Relaxed crystal structures

LuInTe2 (P63/mmc), relaxed in r2SCAN+rVV10:
{"group": "P6_3/mmc", "cell": {"a": 4.274, "c": 16.279}, "sites": [["Lu", "2a", 0, 0, 0], ["In", "2d", "1/3", "2/3", 0.75], ["Te", "4f", "1/3", "2/3", 0.1072]]}

YInTe2 (R3m), relaxed in r2SCAN+rVV10:
{"group": "R3m", "cell": {"a": 4.347, "c": 24.703}, "sites": [["Y", "3a", 0, 0, 0], ["In", "3a", 0, 0, 0.1684], ["Te", "3a", 0, 0, 0.4059], ["Te", "3a", 0, 0, 0.5943]]}
